Relaxed structures from a DFT study of an adlayer of dmbd on Ru/Si-terminated CsCl-type RuSi(110)

They can include metastable forms and reference structures, such as a clean host or a free molecule. Learned potentials proposed many of the starting structures, and made any amorphous part.

A slab (C6H10Ru56Si56), relaxed in rev-vdW-DF2 with the first 56 atoms held:
128
Lattice="14.3579 0 0 -4.786 11.8446 0 0 0 25" pbc="T T F"
Si 3.59 0 6
Si 10.768 0 6
Ru 1.196 0.846 6
Ru 8.375 0.846 6
Si 5.982 1.692 6
Si 13.161 1.692 6
Ru 3.59 2.538 6
Ru 10.768 2.538 6
Si 1.196 3.384 6
Si 8.375 3.384 6
Ru -1.196 4.23 6
Ru 5.982 4.23 6
Si 3.59 5.076 6
Si 10.768 5.076 6
Ru 1.196 5.922 6
Ru 8.375 5.922 6
Si -1.196 6.768 6
Si 5.982 6.768 6
Ru 3.59 7.614 6
Ru 10.768 7.614 6
Si 1.197 8.46 6
Si 8.375 8.46 6
Ru -1.196 9.306 6
Ru 5.982 9.306 6
Si -3.59 10.152 6
Si 3.59 10.152 6
Ru 1.197 10.999 6
Ru 8.375 10.999 6
Si 0 0 8.072
Si 7.179 0 8.072
Ru 4.786 0.846 8.072
Ru 11.965 0.846 8.072
Si 2.393 1.692 8.072
Si 9.572 1.692 8.072
Ru 0 2.538 8.072
Ru 7.179 2.538 8.072
Si 4.786 3.384 8.072
Si 11.965 3.384 8.072
Ru 2.393 4.23 8.072
Ru 9.572 4.23 8.072
Si 0 5.076 8.072
Si 7.179 5.076 8.072
Ru -2.393 5.922 8.072
Ru 4.786 5.922 8.072
Si 2.393 6.768 8.072
Si 9.572 6.768 8.072
Ru 0 7.614 8.072
Ru 7.179 7.614 8.072
Si -2.393 8.46 8.072
Si 4.786 8.46 8.072
Ru 2.393 9.306 8.072
Ru 9.572 9.306 8.072
Si 0 10.152 8.072
Si 7.179 10.152 8.072
Ru -2.393 10.999 8.072
Ru 4.786 10.999 8.072
Ru 1.205 0.86 10.087
Ru 8.347 0.884 10.124
Ru 3.601 2.552 10.083
Ru 10.739 2.576 10.123
Ru -1.215 4.225 10.089
Ru 6.019 4.188 10.131
Ru 1.187 5.907 10.086
Ru 8.406 5.876 10.132
Ru 3.575 7.615 10.077
Ru 10.756 7.613 10.083
Ru -1.196 9.305 10.081
Ru 5.984 9.307 10.067
Ru 1.204 11.007 10.088
Ru 8.39 10.998 10.079
Si 3.587 -0.001 10.172
Si 5.977 1.683 10.22
Si 13.171 1.692 10.179
Si 1.196 3.385 10.188
Si 3.578 5.078 10.181
Si 10.778 5.079 10.22
Si -1.197 6.772 10.173
Si 5.969 6.783 10.176
Si 1.193 8.46 10.185
Si 8.377 8.474 10.181
Si 3.588 10.14 10.179
Si -3.587 10.152 10.186
Si 5.996 11.828 10.173
Si 8.376 3.383 10.273
Ru 4.745 0.83 12.125
Ru 11.982 0.834 12.107
Ru -0.006 2.545 12.126
Ru 2.393 4.228 12.129
Ru 4.772 5.931 12.106
Ru -2.37 5.961 12.126
Ru 0.003 7.609 12.117
Ru 7.179 7.631 12.105
Ru 2.388 9.306 12.124
Ru 9.573 9.312 12.128
Ru -2.391 10.999 12.116
Ru 4.789 10.975 12.105
Si 9.611 1.633 12.153
Si 4.765 3.377 12.229
Si 11.987 3.4 12.242
Si 7.146 5.125 12.179
Si 9.585 6.795 12.233
Si 2.368 11.819 12.244
Si 0.012 0.003 12.3
Si 2.36 1.681 12.306
Ru 7.198 2.526 12.34
Ru 9.575 4.21 12.34
Si 0.022 5.084 12.303
Si 2.385 6.767 12.3
Si 4.782 8.45 12.306
Si -2.372 8.489 12.314
Si -0.014 10.129 12.316
Si 7.184 10.158 12.305
C 6.771 3.051 14.489
C 9.214 4.784 14.49
C 8.073 2.501 14.558
C 9.302 3.373 14.559
H 6.602 4.121 14.627
H 8.259 5.295 14.626
H 9.026 0.529 14.818
H 10.851 1.823 14.813
H 5.954 2.431 14.867
H 10.068 5.35 14.868
H 7.276 0.573 15.121
H 11.385 3.489 15.127
C 8.209 1.145 15.22
C 10.537 2.795 15.22
H 8.404 1.293 16.297
H 10.331 2.654 16.296

A slab (C6H10Ru56Si56), relaxed in rev-vdW-DF2 with the first 56 atoms held:
128
Lattice="14.3579 0 0 -4.786 11.8446 0 0 0 25" pbc="T T F"
Si 3.59 0 6
Si 10.768 0 6
Ru 1.196 0.846 6
Ru 8.375 0.846 6
Si 5.982 1.692 6
Si 13.161 1.692 6
Ru 3.59 2.538 6
Ru 10.768 2.538 6
Si 1.196 3.384 6
Si 8.375 3.384 6
Ru -1.196 4.23 6
Ru 5.982 4.23 6
Si 3.59 5.076 6
Si 10.768 5.076 6
Ru 1.196 5.922 6
Ru 8.375 5.922 6
Si -1.196 6.768 6
Si 5.982 6.768 6
Ru 3.59 7.614 6
Ru 10.768 7.614 6
Si 1.197 8.46 6
Si 8.375 8.46 6
Ru -1.196 9.306 6
Ru 5.982 9.306 6
Si -3.59 10.152 6
Si 3.59 10.152 6
Ru 1.197 10.999 6
Ru 8.375 10.999 6
Si 0 0 8.072
Si 7.179 0 8.072
Ru 4.786 0.846 8.072
Ru 11.965 0.846 8.072
Si 2.393 1.692 8.072
Si 9.572 1.692 8.072
Ru 0 2.538 8.072
Ru 7.179 2.538 8.072
Si 4.786 3.384 8.072
Si 11.965 3.384 8.072
Ru 2.393 4.23 8.072
Ru 9.572 4.23 8.072
Si 0 5.076 8.072
Si 7.179 5.076 8.072
Ru -2.393 5.922 8.072
Ru 4.786 5.922 8.072
Si 2.393 6.768 8.072
Si 9.572 6.768 8.072
Ru 0 7.614 8.072
Ru 7.179 7.614 8.072
Si -2.393 8.46 8.072
Si 4.786 8.46 8.072
Ru 2.393 9.306 8.072
Ru 9.572 9.306 8.072
Si 0 10.152 8.072
Si 7.179 10.152 8.072
Ru -2.393 10.999 8.072
Ru 4.786 10.999 8.072
Ru 1.183 0.846 10.074
Ru 8.364 0.851 10.081
Ru 3.59 2.538 10.069
Ru 10.768 2.538 10.083
Ru -1.185 4.225 10.081
Ru 5.996 4.23 10.074
Ru 8.384 5.939 10.088
Ru 1.159 5.968 10.137
Ru 10.787 7.625 10.088
Ru 3.551 7.655 10.132
Ru -1.158 9.266 10.132
Ru 5.964 9.296 10.088
Ru 1.235 10.953 10.137
Ru 8.367 10.982 10.088
Si 3.577 0.014 10.175
Si 10.769 0.003 10.172
Si 5.983 1.708 10.179
Si 13.159 1.689 10.185
Si 1.196 3.368 10.178
Si 8.378 3.387 10.185
Si 3.602 5.062 10.175
Si 10.768 5.073 10.172
Si -1.214 6.763 10.197
Si 5.993 6.768 10.181
Si 8.376 8.46 10.187
Si -3.6 10.153 10.181
Si 3.608 10.158 10.197
Si 1.197 8.46 10.276
Ru 11.964 0.838 12.117
Ru 4.787 0.858 12.104
Ru 0.001 2.53 12.127
Ru 7.178 2.546 12.127
Ru 2.392 4.218 12.103
Ru 9.573 4.238 12.117
Ru 4.813 5.901 12.106
Ru 11.954 5.886 12.114
Ru 7.172 7.628 12.128
Ru 9.579 9.293 12.128
Ru -2.419 11.02 12.106
Ru 4.797 11.035 12.114
Si 7.191 0.03 12.215
Si -0.012 5.046 12.215
Si 2.441 6.723 12.177
Si -0.048 10.198 12.178
Si 2.4 1.696 12.308
Si 9.588 1.721 12.308
Si 4.779 3.38 12.308
Si 11.949 3.355 12.308
Si 7.199 5.082 12.294
Si 9.554 6.761 12.306
Si -2.413 8.459 12.263
Si 4.806 8.462 12.263
Si 7.197 10.159 12.306
Si 9.552 11.839 12.294
Ru -0.02 7.641 12.358
Ru 2.414 9.28 12.358
C 0.127 6.888 14.497
C 0.47 8.257 14.541
C 1.925 8.664 14.541
C 2.268 10.033 14.497
H 0.888 6.114 14.604
H 1.507 10.807 14.605
H -0.863 6.595 14.855
H 2.899 6.701 14.852
H -0.503 10.22 14.853
H 3.258 10.326 14.855
C 2.889 7.727 15.244
H 3.918 8.109 15.183
H -1.523 8.812 15.184
C -0.494 9.194 15.245
H 2.599 7.672 16.309
H -0.204 9.248 16.31

A slab (C18H30Ru56Si56), relaxed in rev-vdW-DF2 with the first 56 atoms held:
160
Lattice="14.3579 0 0 -4.786 11.8446 0 0 0 25" pbc="T T F"
Si 3.59 0 6
Si 10.768 0 6
Ru 1.196 0.846 6
Ru 8.375 0.846 6
Si 5.982 1.692 6
Si 13.161 1.692 6
Ru 3.59 2.538 6
Ru 10.768 2.538 6
Si 1.196 3.384 6
Si 8.375 3.384 6
Ru -1.196 4.23 6
Ru 5.982 4.23 6
Si 3.59 5.076 6
Si 10.768 5.076 6
Ru 1.196 5.922 6
Ru 8.375 5.922 6
Si -1.196 6.768 6
Si 5.982 6.768 6
Ru 3.59 7.614 6
Ru 10.768 7.614 6
Si 1.197 8.46 6
Si 8.375 8.46 6
Ru -1.196 9.306 6
Ru 5.982 9.306 6
Si -3.59 10.152 6
Si 3.59 10.152 6
Ru 1.197 10.999 6
Ru 8.375 10.999 6
Si 0 0 8.072
Si 7.179 0 8.072
Ru 4.786 0.846 8.072
Ru 11.965 0.846 8.072
Si 2.393 1.692 8.072
Si 9.572 1.692 8.072
Ru 0 2.538 8.072
Ru 7.179 2.538 8.072
Si 4.786 3.384 8.072
Si 11.965 3.384 8.072
Ru 2.393 4.23 8.072
Ru 9.572 4.23 8.072
Si 0 5.076 8.072
Si 7.179 5.076 8.072
Ru -2.393 5.922 8.072
Ru 4.786 5.922 8.072
Si 2.393 6.768 8.072
Si 9.572 6.768 8.072
Ru 0 7.614 8.072
Ru 7.179 7.614 8.072
Si -2.393 8.46 8.072
Si 4.786 8.46 8.072
Ru 2.393 9.306 8.072
Ru 9.572 9.306 8.072
Si 0 10.152 8.072
Si 7.179 10.152 8.072
Ru -2.393 10.999 8.072
Ru 4.786 10.999 8.072
Ru 1.2 0.846 10.08
Ru 8.334 0.889 10.112
Ru 3.637 2.489 10.122
Ru 10.758 2.542 10.086
Ru 6.036 4.186 10.133
Ru -1.232 4.261 10.124
Si 3.59 5.083 10.143
Ru 1.166 5.971 10.113
Ru 8.337 5.987 10.139
Ru 3.59 7.615 10.079
Ru -1.164 9.255 10.146
Ru 6.009 9.265 10.107
Si 3.587 10.148 10.142
Ru 1.143 11.036 10.131
Ru 8.413 10.958 10.129
Si 10.759 0.015 10.159
Si 13.162 1.691 10.164
Si 1.202 3.368 10.16
Si 8.386 3.375 10.188
Si 10.768 5.067 10.2
Si 5.971 6.783 10.209
Ru 10.771 7.611 10.178
Si 1.205 8.453 10.215
Si -3.588 10.161 10.204
Si -1.203 11.843 10.193
Si 5.984 1.691 10.269
Si -1.194 6.768 10.26
Si 8.367 8.461 10.263
Ru 11.97 0.86 12.1
Ru -0.007 2.521 12.105
Ru 2.406 4.237 12.07
Ru 9.545 4.245 12.119
Si 0.053 5.02 12.129
Ru 4.765 5.893 12.101
Ru 2.421 9.33 12.104
Si 7.122 10.207 12.132
Ru -2.389 11.013 12.126
Ru 4.773 10.995 12.073
Si 2.374 1.717 12.23
Si 9.595 1.679 12.247
Si 4.757 3.417 12.194
Si 11.938 3.355 12.246
Si 7.163 5.082 12.201
Si 9.574 6.735 12.186
Si 2.427 6.778 12.25
Si -2.39 8.497 12.193
Si 4.751 8.451 12.246
Si 0.01 10.162 12.232
Si 2.429 11.808 12.176
Si 0.012 0.016 12.251
Ru -2.355 5.897 12.335
Ru 9.557 9.299 12.329
Ru 4.798 0.863 12.355
Ru 7.195 2.492 12.352
Ru 0.018 7.583 12.352
Ru 7.141 7.677 12.358
C 4.374 1.437 14.49
C 6.848 3.137 14.477
C -1.325 5.737 14.542
C 11.731 6.283 14.517
C -0.123 6.639 14.541
C 7.457 7.091 14.493
C -0.246 8.051 14.519
C 7.268 8.499 14.547
C 9.757 8.971 14.539
C 5.672 0.873 14.563
C 6.914 1.722 14.555
H 4.215 2.51 14.612
H 5.901 3.665 14.609
C 8.431 9.447 14.572
H -0.347 3.768 14.723
H 1.464 5.12 14.748
H 8.438 6.644 14.665
H -2.734 7.345 14.714
H 9.916 7.917 14.742
H -1.203 8.541 14.713
H 7.363 11.373 14.71
H 8.432 0.15 14.842
H 5.624 9.945 14.799
H 1.789 10.727 14.824
H 3.551 0.833 14.882
H 7.712 3.69 14.857
H 10.922 5.663 14.912
H 6.631 6.475 14.857
H 0.615 8.613 14.886
H -3.823 9.634 14.928
H 8.996 1.809 15.127
H 12.271 3.79 15.079
H 1.966 6.789 15.079
H 5.191 8.248 15.094
H 9.099 11.435 15.085
C 8.135 1.133 15.236
C -1.157 4.37 15.165
C 1.133 6.078 15.176
C 5.994 8.991 15.206
H 0.044 10.835 15.173
C 8.195 10.814 15.168
C 1 11.37 15.245
H -0.93 4.498 16.239
H 7.96 10.688 16.24
H 7.926 1.017 16.314
H 0.944 5.921 16.253
H 6.179 9.131 16.287
H 1.227 11.522 16.316

A slab (C18H30Ru56Si56), relaxed in rev-vdW-DF2 with the first 56 atoms held:
160
Lattice="14.3579 0 0 -4.786 11.8446 0 0 0 25" pbc="T T F"
Si 3.59 0 6
Si 10.768 0 6
Ru 1.196 0.846 6
Ru 8.375 0.846 6
Si 5.982 1.692 6
Si 13.161 1.692 6
Ru 3.59 2.538 6
Ru 10.768 2.538 6
Si 1.196 3.384 6
Si 8.375 3.384 6
Ru -1.196 4.23 6
Ru 5.982 4.23 6
Si 3.59 5.076 6
Si 10.768 5.076 6
Ru 1.196 5.922 6
Ru 8.375 5.922 6
Si -1.196 6.768 6
Si 5.982 6.768 6
Ru 3.59 7.614 6
Ru 10.768 7.614 6
Si 1.197 8.46 6
Si 8.375 8.46 6
Ru -1.196 9.306 6
Ru 5.982 9.306 6
Si -3.59 10.152 6
Si 3.59 10.152 6
Ru 1.197 10.999 6
Ru 8.375 10.999 6
Si 0 0 8.072
Si 7.179 0 8.072
Ru 4.786 0.846 8.072
Ru 11.965 0.846 8.072
Si 2.393 1.692 8.072
Si 9.572 1.692 8.072
Ru 0 2.538 8.072
Ru 7.179 2.538 8.072
Si 4.786 3.384 8.072
Si 11.965 3.384 8.072
Ru 2.393 4.23 8.072
Ru 9.572 4.23 8.072
Si 0 5.076 8.072
Si 7.179 5.076 8.072
Ru -2.393 5.922 8.072
Ru 4.786 5.922 8.072
Si 2.393 6.768 8.072
Si 9.572 6.768 8.072
Ru 0 7.614 8.072
Ru 7.179 7.614 8.072
Si -2.393 8.46 8.072
Si 4.786 8.46 8.072
Ru 2.393 9.306 8.072
Ru 9.572 9.306 8.072
Si 0 10.152 8.072
Si 7.179 10.152 8.072
Ru -2.393 10.999 8.072
Ru 4.786 10.999 8.072
Ru 1.211 0.858 10.063
Ru 8.334 0.9 10.116
Ru 3.647 2.496 10.128
Ru 10.765 2.538 10.087
Ru -1.231 4.264 10.123
Ru 1.165 5.966 10.127
Ru 8.333 5.989 10.142
Ru 3.609 7.563 10.114
Ru 10.8 7.555 10.128
Ru -1.166 9.255 10.136
Ru 6.014 9.255 10.118
Si -3.596 10.17 10.142
Si 3.584 10.153 10.137
Ru 1.149 11.034 10.121
Ru 8.36 11 10.077
Si 3.582 0.001 10.217
Si 10.775 0.014 10.162
Si 13.168 1.675 10.178
Si 1.194 3.365 10.152
Si 8.382 3.381 10.19
Ru 5.995 4.236 10.17
Si 3.579 5.076 10.208
Si 10.768 5.064 10.188
Si 1.193 8.445 10.205
Si 8.373 8.479 10.213
Si 5.978 1.688 10.266
Si -1.204 6.761 10.273
Si 5.984 6.78 10.271
Ru 11.966 0.849 12.122
Ru -0.005 2.516 12.102
Ru 2.365 4.183 12.093
Ru 9.556 4.243 12.112
Si 4.759 8.54 12.146
Ru 2.403 9.319 12.085
Ru 9.618 9.344 12.096
Ru -2.444 10.995 12.103
Ru 4.792 11.01 12.066
Si 4.738 3.404 12.18
Si 11.959 3.359 12.229
Si 0.018 5.004 12.165
Si 7.201 5.063 12.179
Si 2.375 6.754 12.23
Si 9.585 6.799 12.18
Si -2.412 8.501 12.217
Si -0.027 10.146 12.207
Si 7.21 10.188 12.215
Si 2.434 11.792 12.159
Si 2.353 1.669 12.261
Si 9.598 1.699 12.252
Ru 7.174 2.511 12.343
Ru 4.783 5.95 12.288
Ru -0.021 7.582 12.348
Si 14.347 0.002 12.401
Ru 4.809 0.832 12.358
Ru -2.382 5.891 12.351
Ru 7.173 7.656 12.383
C 4.38 1.356 14.496
C 6.875 2.977 14.508
C -1.631 5.791 14.546
C 11.465 6.437 14.464
C 7.762 7.073 14.469
C -0.331 7.992 14.54
C 5.661 0.751 14.552
C 6.924 1.565 14.556
H 4.25 2.43 14.646
C 5.009 5.933 14.576
C -0.357 6.581 14.589
H -2.987 7.515 14.615
C 6.61 7.896 14.64
H 5.919 3.465 14.686
H 5.847 5.261 14.74
H 7.706 5.997 14.653
C 5.268 7.309 14.738
H -1.245 8.572 14.695
H -0.825 3.758 14.846
H 1.067 4.909 14.773
H 10.606 5.87 14.834
H 8.709 7.513 14.79
H 4.151 9.186 14.785
H 1.723 10.578 14.776
H 3.636 11.808 14.77
H 3.539 0.766 14.869
H 7.74 3.516 14.906
H 0.57 8.475 14.924
H 6.128 10.029 14.912
H 4.052 5.564 14.953
H 9.011 1.601 15.111
H 11.785 3.927 15.1
H 1.723 6.516 15.141
H 3.19 7.729 15.12
H 7.843 9.611 15.094
H -0.017 10.726 15.133
C 8.14 0.936 15.201
C -1.605 4.434 15.226
C 0.829 5.887 15.218
C 0.953 11.234 15.212
C 4.174 8.192 15.259
C 6.82 9.256 15.278
H 7.932 0.784 16.275
H -1.434 4.573 16.309
H 0.615 5.724 16.29
H 4.339 8.348 16.34
H 1.183 11.361 16.285
H 6.682 9.172 16.372

A slab (C18H30Ru56Si56), relaxed in rev-vdW-DF2 with the first 56 atoms held:
160
Lattice="14.3579 0 0 -4.786 11.8446 0 0 0 25" pbc="T T F"
Si 3.59 0 6
Si 10.768 0 6
Ru 1.196 0.846 6
Ru 8.375 0.846 6
Si 5.982 1.692 6
Si 13.161 1.692 6
Ru 3.59 2.538 6
Ru 10.768 2.538 6
Si 1.196 3.384 6
Si 8.375 3.384 6
Ru -1.196 4.23 6
Ru 5.982 4.23 6
Si 3.59 5.076 6
Si 10.768 5.076 6
Ru 1.196 5.922 6
Ru 8.375 5.922 6
Si -1.196 6.768 6
Si 5.982 6.768 6
Ru 3.59 7.614 6
Ru 10.768 7.614 6
Si 1.197 8.46 6
Si 8.375 8.46 6
Ru -1.196 9.306 6
Ru 5.982 9.306 6
Si -3.59 10.152 6
Si 3.59 10.152 6
Ru 1.197 10.999 6
Ru 8.375 10.999 6
Si 0 0 8.072
Si 7.179 0 8.072
Ru 4.786 0.846 8.072
Ru 11.965 0.846 8.072
Si 2.393 1.692 8.072
Si 9.572 1.692 8.072
Ru 0 2.538 8.072
Ru 7.179 2.538 8.072
Si 4.786 3.384 8.072
Si 11.965 3.384 8.072
Ru 2.393 4.23 8.072
Ru 9.572 4.23 8.072
Si 0 5.076 8.072
Si 7.179 5.076 8.072
Ru -2.393 5.922 8.072
Ru 4.786 5.922 8.072
Si 2.393 6.768 8.072
Si 9.572 6.768 8.072
Ru 0 7.614 8.072
Ru 7.179 7.614 8.072
Si -2.393 8.46 8.072
Si 4.786 8.46 8.072
Ru 2.393 9.306 8.072
Ru 9.572 9.306 8.072
Si 0 10.152 8.072
Si 7.179 10.152 8.072
Ru -2.393 10.999 8.072
Ru 4.786 10.999 8.072
Ru 1.167 0.896 10.133
Ru 8.359 0.904 10.117
Ru 3.614 2.483 10.144
Ru 10.806 2.498 10.134
Ru -1.146 4.183 10.139
Ru 1.197 5.937 10.078
Ru 8.314 5.968 10.129
Ru 3.633 7.559 10.117
Ru 10.755 7.602 10.069
Ru -1.179 9.303 10.072
Ru 6.032 9.267 10.113
Si -3.588 10.131 10.144
Si 3.597 10.151 10.132
Ru 1.163 11.056 10.12
Ru 8.338 11.054 10.146
Si 10.765 0.015 10.181
Si 1.219 3.389 10.156
Si 8.381 3.38 10.213
Ru 5.973 4.213 10.18
Si 3.58 5.08 10.197
Si 10.766 5.092 10.152
Si -1.206 6.788 10.176
Si 1.185 8.452 10.161
Si 8.38 8.457 10.216
Si -1.202 11.829 10.213
Si 5.977 1.684 10.264
Si 13.17 1.698 10.278
Si 5.985 6.773 10.264
Ru 2.36 4.241 12.106
Ru 9.58 4.29 12.096
Ru -2.388 5.921 12.098
Ru -0.01 7.619 12.124
Ru 2.391 9.303 12.061
Ru 9.607 9.311 12.106
Ru -2.424 10.93 12.098
Ru 4.793 10.987 12.071
Si 2.428 11.77 12.143
Si 2.379 1.639 12.226
Si 9.593 1.724 12.236
Si 4.75 3.395 12.18
Si 11.931 3.439 12.189
Si -0.016 5.107 12.2
Si 7.215 5.06 12.176
Si 2.368 6.771 12.236
Si 4.747 8.52 12.155
Si -0.021 10.122 12.212
Si 7.198 10.16 12.199
Si -4.752 11.804 12.221
Ru 7.184 2.474 12.33
Ru 4.784 5.921 12.337
Si 9.615 6.798 12.275
Ru 4.77 0.83 12.364
Ru 11.96 0.918 12.381
Ru 0.059 2.505 12.375
Ru 7.129 7.634 12.364
Si -2.411 8.429 12.394
C 12.111 0.303 14.54
C 4.332 1.293 14.498
C -0.406 2.019 14.532
C -0.023 3.383 14.454
C 5.02 5.5 14.514
C 7.538 7.077 14.499
C 5.57 0.594 14.554
C 6.872 1.323 14.605
C 12.489 1.661 14.552
C 6.937 2.728 14.554
H -0.759 4.182 14.562
H 7.654 6 14.635
C 4.988 6.911 14.553
C 6.265 7.699 14.56
H 4.278 2.364 14.706
H 6.017 3.271 14.742
H 5.969 5.016 14.721
H 3.519 8.542 14.746
H 3.454 11.449 14.721
H 8.08 11.371 14.663
H 0.974 3.652 14.813
H 11.617 3.673 14.839
H 5.46 9.729 14.789
H 1.513 10.372 14.787
H 11.121 0.04 14.917
H 0.564 0.06 14.893
H 3.461 0.737 14.851
H 7.841 3.207 14.943
H 4.145 4.97 14.901
H 8.386 7.65 14.883
H 8.959 1.184 15.102
H 2.892 6.916 15.074
H -0.226 10.596 15.067
C 8.047 0.582 15.189
H 10.53 2.327 15.19
C 11.577 2.652 15.244
C 3.775 7.562 15.177
C 6.203 9.051 15.236
H 7.186 9.534 15.19
C 0.761 11.064 15.195
C 0.515 1.083 15.294
H 1.536 1.487 15.3
H 7.849 0.407 16.262
H 0.162 1.017 16.34
H 11.875 2.704 16.308
H 3.969 7.708 16.256
H 5.941 8.916 16.301
H 0.947 11.167 16.28

A slab (C18H30Ru56Si56), relaxed in rev-vdW-DF2 with the first 56 atoms held:
160
Lattice="14.3579 0 0 -4.786 11.8446 0 0 0 25" pbc="T T F"
Si 3.59 0 6
Si 10.768 0 6
Ru 1.196 0.846 6
Ru 8.375 0.846 6
Si 5.982 1.692 6
Si 13.161 1.692 6
Ru 3.59 2.538 6
Ru 10.768 2.538 6
Si 1.196 3.384 6
Si 8.375 3.384 6
Ru -1.196 4.23 6
Ru 5.982 4.23 6
Si 3.59 5.076 6
Si 10.768 5.076 6
Ru 1.196 5.922 6
Ru 8.375 5.922 6
Si -1.196 6.768 6
Si 5.982 6.768 6
Ru 3.59 7.614 6
Ru 10.768 7.614 6
Si 1.197 8.46 6
Si 8.375 8.46 6
Ru -1.196 9.306 6
Ru 5.982 9.306 6
Si -3.59 10.152 6
Si 3.59 10.152 6
Ru 1.197 10.999 6
Ru 8.375 10.999 6
Si 0 0 8.072
Si 7.179 0 8.072
Ru 4.786 0.846 8.072
Ru 11.965 0.846 8.072
Si 2.393 1.692 8.072
Si 9.572 1.692 8.072
Ru 0 2.538 8.072
Ru 7.179 2.538 8.072
Si 4.786 3.384 8.072
Si 11.965 3.384 8.072
Ru 2.393 4.23 8.072
Ru 9.572 4.23 8.072
Si 0 5.076 8.072
Si 7.179 5.076 8.072
Ru -2.393 5.922 8.072
Ru 4.786 5.922 8.072
Si 2.393 6.768 8.072
Si 9.572 6.768 8.072
Ru 0 7.614 8.072
Ru 7.179 7.614 8.072
Si -2.393 8.46 8.072
Si 4.786 8.46 8.072
Ru 2.393 9.306 8.072
Ru 9.572 9.306 8.072
Si 0 10.152 8.072
Si 7.179 10.152 8.072
Ru -2.393 10.999 8.072
Ru 4.786 10.999 8.072
Ru 8.393 0.84 10.143
Ru 1.152 0.887 10.127
Ru 3.558 2.574 10.123
Ru 10.75 2.588 10.12
Ru -1.166 4.182 10.131
Ru 5.986 4.185 10.092
Ru 1.241 5.865 10.138
Si 5.973 6.75 10.143
Si -1.197 6.789 10.141
Ru 10.748 7.614 10.058
Ru 3.536 7.668 10.108
Ru -1.187 9.318 10.067
Ru 5.959 9.345 10.123
Ru 1.248 10.958 10.128
Ru 8.372 10.996 10.093
Si 5.963 1.686 10.186
Si 13.155 1.687 10.195
Si 3.585 5.047 10.159
Si 10.786 5.08 10.201
Ru 8.379 5.867 10.184
Si 1.191 8.469 10.212
Si 8.371 8.47 10.192
Si -3.588 10.136 10.169
Si 3.588 10.16 10.25
Si -1.203 11.827 10.158
Si 5.993 11.843 10.188
Si 1.189 3.375 10.277
Si 8.398 3.399 10.252
Ru 4.771 0.804 12.091
Ru 11.969 0.839 12.123
Ru 4.721 5.919 12.056
Ru -2.341 5.983 12.09
Si 9.664 6.794 12.124
Ru -0.03 7.604 12.1
Ru 7.107 7.637 12.109
Si 4.784 8.423 12.121
Ru 9.602 9.292 12.127
Ru -2.421 10.984 12.101
Si 7.152 0.032 12.175
Si 2.416 1.623 12.159
Si 9.607 1.664 12.171
Ru 7.227 2.583 12.232
Si 4.814 3.371 12.243
Si 11.973 3.423 12.239
Si -0.003 5.104 12.206
Si 2.346 6.772 12.21
Ru -0.025 2.535 12.347
Ru 9.619 4.178 12.325
Si 7.06 5.075 12.31
Si -0.058 10.126 12.251
Si 7.221 10.154 12.254
Ru 4.791 10.999 12.328
Si 9.57 11.824 12.256
Ru 2.393 4.146 12.364
Si -2.361 8.485 12.444
Ru 2.431 9.316 12.357
C 7.469 5.774 14.101
H 7.531 6.889 14.183
C 7.612 2.937 14.362
C 8.808 5.159 14.419
C 0.833 2.441 14.544
C -0.453 3.038 14.488
C 8.86 3.746 14.52
C 2.049 4.687 14.514
C 3.25 9.26 14.538
C 1.979 9.887 14.479
C 4.52 10.06 14.543
C 4.51 11.472 14.491
C 2.089 3.273 14.552
H -0.584 4.112 14.645
H 1.87 10.964 14.62
H 8.37 0.175 14.672
H 1.113 5.23 14.663
H 1.723 0.441 14.822
H 3.599 1.677 14.784
H 7.723 1.955 14.838
H 6.73 3.428 14.798
H 6.66 5.475 14.792
H 4.066 7.23 14.78
H 5.963 8.42 14.792
H 10.189 0.123 14.877
H 13.075 2.439 14.873
H 2.927 5.204 14.905
H 9.695 7.079 14.914
H 1.127 9.315 14.855
H -0.025 0.541 15.114
H 10.101 2.073 15.119
H 4.171 3.325 15.121
H 10.811 5.721 15.122
H 2.329 7.411 15.135
H 6.615 10.046 15.079
C 0.924 1.086 15.218
C 3.308 2.65 15.208
C 9.76 6.024 15.219
C 3.307 7.903 15.211
C 5.723 9.414 15.194
H 10.912 3.639 15.278
C 9.948 3.127 15.374
H 1.115 1.234 16.296
H 3.098 2.499 16.282
H 9.478 5.969 16.289
H 3.541 8.031 16.283
H 5.521 9.299 16.274
H 9.637 3.173 16.437
